Relaxed structures: Nb(110) on TiAl-ended Ti3AlN(111) (antiperovskite structure)

The metal film is strained to fit the substrate, and the learned potential PET-MAD placed it. DFT then relaxed the substrate's upper half and the film's two nearest planes, with the rest of the film rigid.

The substrate's slab alone (12 Al, 12 N and 36 Ti atoms), relaxed in r2SCAN+rVV10:
60
Lattice="5.8049 0 0 2.9025 15.0816 0 0 0 28.6757" pbc="T T F"
N 2.899 1.68 5.5
N 5.802 6.707 5.5
N 2.899 11.734 5.5
Ti 1.419 0.824 6.322
Ti 4.38 0.824 6.323
Ti 2.9 3.389 6.321
Ti 1.477 5.852 6.323
Ti 4.322 5.851 6.322
Ti 5.803 8.417 6.321
Ti 4.38 10.879 6.323
Ti 7.224 10.879 6.322
Ti 2.9 13.444 6.321
Al 5.803 3.354 6.433
Al 2.901 8.381 6.433
Al 5.803 13.408 6.433
N 5.803 0.002 7.55
N 2.901 5.029 7.55
N 5.803 10.056 7.55
Al 2.902 1.676 8.767
Ti 5.805 1.676 8.767
Ti 1.451 4.189 8.767
Ti 4.354 4.189 8.767
Ti 2.902 6.703 8.767
Al 5.805 6.703 8.767
Ti 4.354 9.216 8.767
Ti 7.256 9.216 8.767
Al 2.902 11.73 8.767
Ti 5.805 11.73 8.767
Ti 4.354 14.244 8.767
Ti 7.256 14.244 8.767
N 5.805 3.35 9.956
N 2.903 8.378 9.955
N 5.805 13.407 9.955
Ti 4.339 2.52 11.123
Ti 5.79 5.025 11.133
Ti 1.458 7.539 11.135
Ti 4.357 7.545 11.133
Ti 2.903 10.053 11.132
Ti 4.372 12.566 11.145
Ti 7.271 12.568 11.117
Ti 5.825 15.077 11.139
Al 0.006 0 11.182
Ti 1.432 2.51 11.151
Al 2.896 5.029 11.187
Al 5.804 10.054 11.186
N 2.894 1.676 12.33
N 5.81 6.702 12.326
N 2.91 11.732 12.328
Ti 4.394 0.873 13.427
Ti 2.94 3.35 13.447
Ti 4.346 5.88 13.437
Ti 5.809 8.373 13.448
Ti 4.346 10.874 13.44
Ti 7.244 10.901 13.429
Ti 2.88 13.413 13.434
Ti 1.484 0.813 13.465
Ti 1.438 5.854 13.45
Al 5.814 3.353 13.666
Al 2.902 8.38 13.668
Al 5.809 13.4 13.664

The substrate's slab alone (12 Al, 12 N and 36 Ti atoms), relaxed in r2SCAN+rVV10:
60
Lattice="5.8049 0 0 2.9025 15.0816 0 0 0 28.6757" pbc="T T F"
N 2.899 1.68 5.5
N 5.802 6.707 5.5
N 2.899 11.734 5.5
Ti 1.419 0.824 6.322
Ti 4.38 0.824 6.323
Ti 2.9 3.389 6.321
Ti 1.477 5.852 6.323
Ti 4.322 5.851 6.322
Ti 5.803 8.417 6.321
Ti 4.38 10.879 6.323
Ti 7.224 10.879 6.322
Ti 2.9 13.444 6.321
Al 5.803 3.354 6.433
Al 2.901 8.381 6.433
Al 5.803 13.408 6.433
N 5.803 0.002 7.55
N 2.901 5.029 7.55
N 5.803 10.056 7.55
Al 2.902 1.676 8.767
Ti 5.805 1.676 8.767
Ti 1.451 4.189 8.767
Ti 4.354 4.189 8.767
Ti 2.902 6.703 8.767
Al 5.805 6.703 8.767
Ti 4.354 9.216 8.767
Ti 7.256 9.216 8.767
Al 2.902 11.73 8.767
Ti 5.805 11.73 8.767
Ti 4.354 14.244 8.767
Ti 7.256 14.244 8.767
N 5.805 3.351 9.952
N 2.902 8.379 9.952
N 5.805 13.406 9.952
Ti 1.446 2.518 11.135
Ti 4.357 2.518 11.135
Ti 5.804 5.023 11.134
Ti 1.455 7.545 11.135
Ti 4.348 7.545 11.135
Ti 2.902 10.05 11.134
Ti 4.357 12.572 11.135
Ti 7.251 12.572 11.135
Ti 5.804 15.077 11.134
Al 5.803 0.001 11.184
Al 2.901 5.028 11.184
Al 5.803 10.056 11.184
N 2.901 1.677 12.323
N 5.803 6.704 12.323
N 2.901 11.731 12.323
Ti 1.447 0.841 13.438
Ti 4.351 0.841 13.44
Ti 2.899 3.357 13.435
Ti 1.448 5.869 13.44
Ti 4.349 5.869 13.438
Ti 5.801 8.384 13.435
Ti 4.351 10.896 13.44
Ti 7.252 10.896 13.438
Ti 2.899 13.411 13.435
Al 5.802 3.356 13.659
Al 2.9 8.383 13.659
Al 5.802 13.41 13.659

The strained film alone (48 Nb atoms), relaxed in r2SCAN+rVV10:
48
Lattice="5.8049 0 0 2.9025 15.0816 0 0 0 28.6757" pbc="T T F"
Nb 1.029 0.092 15.763
Nb 3.931 0.092 15.763
Nb 2.964 2.606 15.763
Nb 5.866 2.606 15.763
Nb 1.997 5.119 15.763
Nb 4.899 5.119 15.763
Nb 3.931 7.633 15.763
Nb 6.834 7.633 15.763
Nb 2.964 10.146 15.763
Nb 5.866 10.146 15.763
Nb 4.899 12.66 15.763
Nb 7.801 12.66 15.763
Nb 1.998 1.349 18.103
Nb 4.9 1.349 18.103
Nb 1.03 3.862 18.103
Nb 3.933 3.862 18.103
Nb 2.965 6.376 18.103
Nb 5.868 6.376 18.103
Nb 1.998 8.889 18.103
Nb 4.9 8.889 18.103
Nb 3.933 11.403 18.103
Nb 6.835 11.403 18.103
Nb 2.965 13.917 18.103
Nb 5.868 13.917 18.103
Nb 1.032 0.091 20.492
Nb 3.934 0.091 20.492
Nb 2.967 2.604 20.492
Nb 5.869 2.604 20.492
Nb 1.999 5.118 20.492
Nb 4.902 5.118 20.492
Nb 3.934 7.632 20.492
Nb 6.837 7.632 20.492
Nb 2.967 10.145 20.492
Nb 5.869 10.145 20.492
Nb 4.902 12.659 20.492
Nb 7.804 12.659 20.492
Nb 1.999 1.348 22.823
Nb 4.902 1.348 22.823
Nb 1.032 3.861 22.823
Nb 3.934 3.861 22.823
Nb 2.967 6.375 22.823
Nb 5.869 6.375 22.823
Nb 1.999 8.888 22.823
Nb 4.902 8.888 22.823
Nb 3.934 11.402 22.823
Nb 6.837 11.402 22.823
Nb 2.967 13.916 22.823
Nb 5.869 13.916 22.823
